Relaxed structures from a DFT study of TiAl (P4/mmm); L10 structure, in tension along [001]

They can include metastable forms, forms that only their symmetry keeps from distorting, and reference structures, such as a clean host or a free molecule. Many lattices were held, and may come from another functional.

The crystal (TiAl), relaxed in r2SCAN with its tensile strain held at 1% and its other strains free:
{"group": "P4/mmm", "cell": {"a": 2.802, "c": 4.103}, "sites": [["Al", "1d", 0.5, 0.5, 0.5], ["Ti", "1a", 0, 0, 0]]}

The crystal (TiAl), relaxed in r2SCAN with its tensile strain held at 2.5% and its other strains free:
{"group": "P4/mmm", "cell": {"a": 2.79, "c": 4.164}, "sites": [["Al", "1d", 0.5, 0.5, 0.5], ["Ti", "1a", 0, 0, 0]]}

The crystal (TiAl), relaxed in r2SCAN with its tensile strain held at 5% and its other strains free:
{"group": "P4/mmm", "cell": {"a": 2.77, "c": 4.265}, "sites": [["Al", "1d", 0.5, 0.5, 0.5], ["Ti", "1a", 0, 0, 0]]}

The crystal (TiAl), relaxed in r2SCAN with its tensile strain held at 7.5% and its other strains free:
{"group": "P4/mmm", "cell": {"a": 2.751, "c": 4.367}, "sites": [["Al", "1d", 0.5, 0.5, 0.5], ["Ti", "1a", 0, 0, 0]]}

The crystal (TiAl), relaxed in r2SCAN with its tensile strain held at 10% and its other strains free:
{"group": "P4/mmm", "cell": {"a": 2.733, "c": 4.468}, "sites": [["Al", "1d", 0.5, 0.5, 0.5], ["Ti", "1a", 0, 0, 0]]}

The crystal (TiAl), relaxed in r2SCAN with its tensile strain held at 12.5% and its other strains free:
{"group": "P4/mmm", "cell": {"a": 2.717, "c": 4.57}, "sites": [["Al", "1d", 0.5, 0.5, 0.5], ["Ti", "1a", 0, 0, 0]]}

The crystal (TiAl), relaxed in r2SCAN with its tensile strain held at 15% and its other strains free:
{"group": "P4/mmm", "cell": {"a": 2.703, "c": 4.671}, "sites": [["Al", "1d", 0.5, 0.5, 0.5], ["Ti", "1a", 0, 0, 0]]}

The crystal (TiAl), relaxed in r2SCAN with its tensile strain held at 17.5% and its other strains free:
{"group": "P4/mmm", "cell": {"a": 2.696, "c": 4.773}, "sites": [["Al", "1d", 0.5, 0.5, 0.5], ["Ti", "1a", 0, 0, 0]]}

The crystal (TiAl), relaxed in r2SCAN with its tensile strain held at 20% and its other strains free:
{"group": "P4/mmm", "cell": {"a": 2.687, "c": 4.874}, "sites": [["Al", "1d", 0.5, 0.5, 0.5], ["Ti", "1a", 0, 0, 0]]}

The crystal (TiAl), relaxed in r2SCAN with its tensile strain held at 22.5% and its other strains free:
{"group": "P4/mmm", "cell": {"a": 2.681, "c": 4.976}, "sites": [["Al", "1d", 0.5, 0.5, 0.5], ["Ti", "1a", 0, 0, 0]]}

The crystal (TiAl), relaxed in r2SCAN with its tensile strain held at 25% and its other strains free:
{"group": "P4/mmm", "cell": {"a": 2.675, "c": 5.078}, "sites": [["Al", "1d", 0.5, 0.5, 0.5], ["Ti", "1a", 0, 0, 0]]}

The crystal (TiAl), relaxed in r2SCAN with its tensile strain held at 27.5% and its other strains free:
{"group": "P4/mmm", "cell": {"a": 2.67, "c": 5.179}, "sites": [["Al", "1d", 0.5, 0.5, 0.5], ["Ti", "1a", 0, 0, 0]]}

The crystal (TiAl), relaxed in r2SCAN with its tensile strain held at 30% and its other strains free:
{"group": "P4/mmm", "cell": {"a": 2.666, "c": 5.281}, "sites": [["Al", "1d", 0.5, 0.5, 0.5], ["Ti", "1a", 0, 0, 0]]}

The crystal (TiAl), relaxed in r2SCAN with its tensile strain held at 32.5% and its other strains free:
{"group": "P4/mmm", "cell": {"a": 2.663, "c": 5.382}, "sites": [["Al", "1d", 0.5, 0.5, 0.5], ["Ti", "1a", 0, 0, 0]]}

The crystal (TiAl), relaxed in r2SCAN with its tensile strain held at 35% and its other strains free:
{"group": "P4/mmm", "cell": {"a": 2.659, "c": 5.484}, "sites": [["Al", "1d", 0.5, 0.5, 0.5], ["Ti", "1a", 0, 0, 0]]}

The crystal (TiAl), relaxed in r2SCAN with its tensile strain held at 40% and its other strains free:
{"group": "P4/mmm", "cell": {"a": 2.653, "c": 5.687}, "sites": [["Al", "1d", 0.5, 0.5, 0.5], ["Ti", "1a", 0, 0, 0]]}

The crystal (TiAl), relaxed in r2SCAN with its tensile strain held at 42.5% and its other strains free:
{"group": "P4/mmm", "cell": {"a": 2.65, "c": 5.788}, "sites": [["Al", "1d", 0.5, 0.5, 0.5], ["Ti", "1a", 0, 0, 0]]}

The crystal (TiAl), relaxed in r2SCAN with its tensile strain held at 45% and its other strains free:
{"group": "P4/mmm", "cell": {"a": 2.647, "c": 5.89}, "sites": [["Al", "1d", 0.5, 0.5, 0.5], ["Ti", "1a", 0, 0, 0]]}

The crystal (TiAl), relaxed in r2SCAN with its tensile strain held at 37.5% and its other strains free:
{"group": "P4/mmm", "cell": {"a": 2.656, "c": 5.585}, "sites": [["Al", "1d", 0.5, 0.5, 0.5], ["Ti", "1a", 0, 0, 0]]}

The crystal (TiAl), relaxed in PBEsol with its tensile strain held at 1% and its other strains free:
{"group": "P4/mmm", "cell": {"a": 2.787, "c": 4.08}, "sites": [["Al", "1d", 0.5, 0.5, 0.5], ["Ti", "1a", 0, 0, 0]]}

The crystal (TiAl), relaxed in PBEsol with its tensile strain held at 2.5% and its other strains free:
{"group": "P4/mmm", "cell": {"a": 2.773, "c": 4.141}, "sites": [["Al", "1d", 0.5, 0.5, 0.5], ["Ti", "1a", 0, 0, 0]]}

The crystal (TiAl), relaxed in PBEsol with its tensile strain held at 5% and its other strains free:
{"group": "P4/mmm", "cell": {"a": 2.752, "c": 4.242}, "sites": [["Al", "1d", 0.5, 0.5, 0.5], ["Ti", "1a", 0, 0, 0]]}

The crystal (TiAl), relaxed in PBEsol with its tensile strain held at 7.5% and its other strains free:
{"group": "P4/mmm", "cell": {"a": 2.732, "c": 4.343}, "sites": [["Al", "1d", 0.5, 0.5, 0.5], ["Ti", "1a", 0, 0, 0]]}

The crystal (TiAl), relaxed in PBEsol with its tensile strain held at 10% and its other strains free:
{"group": "P4/mmm", "cell": {"a": 2.713, "c": 4.444}, "sites": [["Al", "1d", 0.5, 0.5, 0.5], ["Ti", "1a", 0, 0, 0]]}

The crystal (TiAl), relaxed in PBEsol with its tensile strain held at 12.5% and its other strains free:
{"group": "P4/mmm", "cell": {"a": 2.699, "c": 4.545}, "sites": [["Al", "1d", 0.5, 0.5, 0.5], ["Ti", "1a", 0, 0, 0]]}

The crystal (TiAl), relaxed in PBEsol with its tensile strain held at 15% and its other strains free:
{"group": "P4/mmm", "cell": {"a": 2.688, "c": 4.646}, "sites": [["Al", "1d", 0.5, 0.5, 0.5], ["Ti", "1a", 0, 0, 0]]}

The crystal (TiAl), relaxed in PBEsol with its tensile strain held at 17.5% and its other strains free:
{"group": "P4/mmm", "cell": {"a": 2.679, "c": 4.747}, "sites": [["Al", "1d", 0.5, 0.5, 0.5], ["Ti", "1a", 0, 0, 0]]}

The crystal (TiAl), relaxed in PBEsol with its tensile strain held at 20% and its other strains free:
{"group": "P4/mmm", "cell": {"a": 2.671, "c": 4.848}, "sites": [["Al", "1d", 0.5, 0.5, 0.5], ["Ti", "1a", 0, 0, 0]]}

The crystal (TiAl), relaxed in PBEsol with its tensile strain held at 22.5% and its other strains free:
{"group": "P4/mmm", "cell": {"a": 2.664, "c": 4.949}, "sites": [["Al", "1d", 0.5, 0.5, 0.5], ["Ti", "1a", 0, 0, 0]]}

The crystal (TiAl), relaxed in PBEsol with its tensile strain held at 25% and its other strains free:
{"group": "P4/mmm", "cell": {"a": 2.659, "c": 5.05}, "sites": [["Al", "1d", 0.5, 0.5, 0.5], ["Ti", "1a", 0, 0, 0]]}

The crystal (TiAl), relaxed in PBEsol with its tensile strain held at 27.5% and its other strains free:
{"group": "P4/mmm", "cell": {"a": 2.654, "c": 5.151}, "sites": [["Al", "1d", 0.5, 0.5, 0.5], ["Ti", "1a", 0, 0, 0]]}

The crystal (TiAl), relaxed in PBEsol with its tensile strain held at 30% and its other strains free:
{"group": "P4/mmm", "cell": {"a": 2.649, "c": 5.252}, "sites": [["Al", "1d", 0.5, 0.5, 0.5], ["Ti", "1a", 0, 0, 0]]}

The crystal (TiAl), relaxed in PBEsol with its tensile strain held at 32.5% and its other strains free:
{"group": "P4/mmm", "cell": {"a": 2.645, "c": 5.353}, "sites": [["Al", "1d", 0.5, 0.5, 0.5], ["Ti", "1a", 0, 0, 0]]}

The crystal (TiAl), relaxed in PBEsol with its tensile strain held at 35% and its other strains free:
{"group": "P4/mmm", "cell": {"a": 2.641, "c": 5.454}, "sites": [["Al", "1d", 0.5, 0.5, 0.5], ["Ti", "1a", 0, 0, 0]]}

The crystal (TiAl), relaxed in PBEsol with its tensile strain held at 40% and its other strains free:
{"group": "P4/mmm", "cell": {"a": 2.634, "c": 5.656}, "sites": [["Al", "1d", 0.5, 0.5, 0.5], ["Ti", "1a", 0, 0, 0]]}

The crystal (TiAl), relaxed in PBEsol with its tensile strain held at 42.5% and its other strains free:
{"group": "P4/mmm", "cell": {"a": 2.631, "c": 5.757}, "sites": [["Al", "1d", 0.5, 0.5, 0.5], ["Ti", "1a", 0, 0, 0]]}

The crystal (TiAl), relaxed in PBEsol with its tensile strain held at 37.5% and its other strains free:
{"group": "P4/mmm", "cell": {"a": 2.638, "c": 5.555}, "sites": [["Al", "1d", 0.5, 0.5, 0.5], ["Ti", "1a", 0, 0, 0]]}

The crystal (TiAl), relaxed in RPBE with its tensile strain held at 1% and its other strains free:
{"group": "P4/mmm", "cell": {"a": 2.836, "c": 4.145}, "sites": [["Al", "1d", 0.5, 0.5, 0.5], ["Ti", "1a", 0, 0, 0]]}

The crystal (TiAl), relaxed in RPBE with its tensile strain held at 2.5% and its other strains free:
{"group": "P4/mmm", "cell": {"a": 2.823, "c": 4.207}, "sites": [["Al", "1d", 0.5, 0.5, 0.5], ["Ti", "1a", 0, 0, 0]]}

The crystal (TiAl), relaxed in RPBE with its tensile strain held at 5% and its other strains free:
{"group": "P4/mmm", "cell": {"a": 2.803, "c": 4.309}, "sites": [["Al", "1d", 0.5, 0.5, 0.5], ["Ti", "1a", 0, 0, 0]]}

The crystal (TiAl), relaxed in RPBE with its tensile strain held at 7.5% and its other strains free:
{"group": "P4/mmm", "cell": {"a": 2.784, "c": 4.412}, "sites": [["Al", "1d", 0.5, 0.5, 0.5], ["Ti", "1a", 0, 0, 0]]}

The crystal (TiAl), relaxed in RPBE with its tensile strain held at 10% and its other strains free:
{"group": "P4/mmm", "cell": {"a": 2.766, "c": 4.515}, "sites": [["Al", "1d", 0.5, 0.5, 0.5], ["Ti", "1a", 0, 0, 0]]}

The crystal (TiAl), relaxed in RPBE with its tensile strain held at 12.5% and its other strains free:
{"group": "P4/mmm", "cell": {"a": 2.751, "c": 4.617}, "sites": [["Al", "1d", 0.5, 0.5, 0.5], ["Ti", "1a", 0, 0, 0]]}

The crystal (TiAl), relaxed in RPBE with its tensile strain held at 15% and its other strains free:
{"group": "P4/mmm", "cell": {"a": 2.739, "c": 4.72}, "sites": [["Al", "1d", 0.5, 0.5, 0.5], ["Ti", "1a", 0, 0, 0]]}

The crystal (TiAl), relaxed in RPBE with its tensile strain held at 17.5% and its other strains free:
{"group": "P4/mmm", "cell": {"a": 2.73, "c": 4.822}, "sites": [["Al", "1d", 0.5, 0.5, 0.5], ["Ti", "1a", 0, 0, 0]]}

The crystal (TiAl), relaxed in RPBE with its tensile strain held at 20% and its other strains free:
{"group": "P4/mmm", "cell": {"a": 2.723, "c": 4.925}, "sites": [["Al", "1d", 0.5, 0.5, 0.5], ["Ti", "1a", 0, 0, 0]]}

The crystal (TiAl), relaxed in RPBE with its tensile strain held at 22.5% and its other strains free:
{"group": "P4/mmm", "cell": {"a": 2.716, "c": 5.028}, "sites": [["Al", "1d", 0.5, 0.5, 0.5], ["Ti", "1a", 0, 0, 0]]}

The crystal (TiAl), relaxed in RPBE with its tensile strain held at 25% and its other strains free:
{"group": "P4/mmm", "cell": {"a": 2.71, "c": 5.13}, "sites": [["Al", "1d", 0.5, 0.5, 0.5], ["Ti", "1a", 0, 0, 0]]}

The crystal (TiAl), relaxed in RPBE with its tensile strain held at 27.5% and its other strains free:
{"group": "P4/mmm", "cell": {"a": 2.705, "c": 5.233}, "sites": [["Al", "1d", 0.5, 0.5, 0.5], ["Ti", "1a", 0, 0, 0]]}

The crystal (TiAl), relaxed in RPBE with its tensile strain held at 30% and its other strains free:
{"group": "P4/mmm", "cell": {"a": 2.701, "c": 5.335}, "sites": [["Al", "1d", 0.5, 0.5, 0.5], ["Ti", "1a", 0, 0, 0]]}

The crystal (TiAl), relaxed in RPBE with its tensile strain held at 32.5% and its other strains free:
{"group": "P4/mmm", "cell": {"a": 2.697, "c": 5.438}, "sites": [["Al", "1d", 0.5, 0.5, 0.5], ["Ti", "1a", 0, 0, 0]]}

The crystal (TiAl), relaxed in RPBE with its tensile strain held at 37.5% and its other strains free:
{"group": "P4/mmm", "cell": {"a": 2.69, "c": 5.643}, "sites": [["Al", "1d", 0.5, 0.5, 0.5], ["Ti", "1a", 0, 0, 0]]}

The crystal (TiAl), relaxed in RPBE with its tensile strain held at 40% and its other strains free:
{"group": "P4/mmm", "cell": {"a": 2.686, "c": 5.746}, "sites": [["Al", "1d", 0.5, 0.5, 0.5], ["Ti", "1a", 0, 0, 0]]}

The crystal (TiAl), relaxed in RPBE with its tensile strain held at 42.5% and its other strains free:
{"group": "P4/mmm", "cell": {"a": 2.683, "c": 5.848}, "sites": [["Al", "1d", 0.5, 0.5, 0.5], ["Ti", "1a", 0, 0, 0]]}

The crystal (TiAl), relaxed in RPBE with its tensile strain held at 35% and its other strains free:
{"group": "P4/mmm", "cell": {"a": 2.693, "c": 5.541}, "sites": [["Al", "1d", 0.5, 0.5, 0.5], ["Ti", "1a", 0, 0, 0]]}
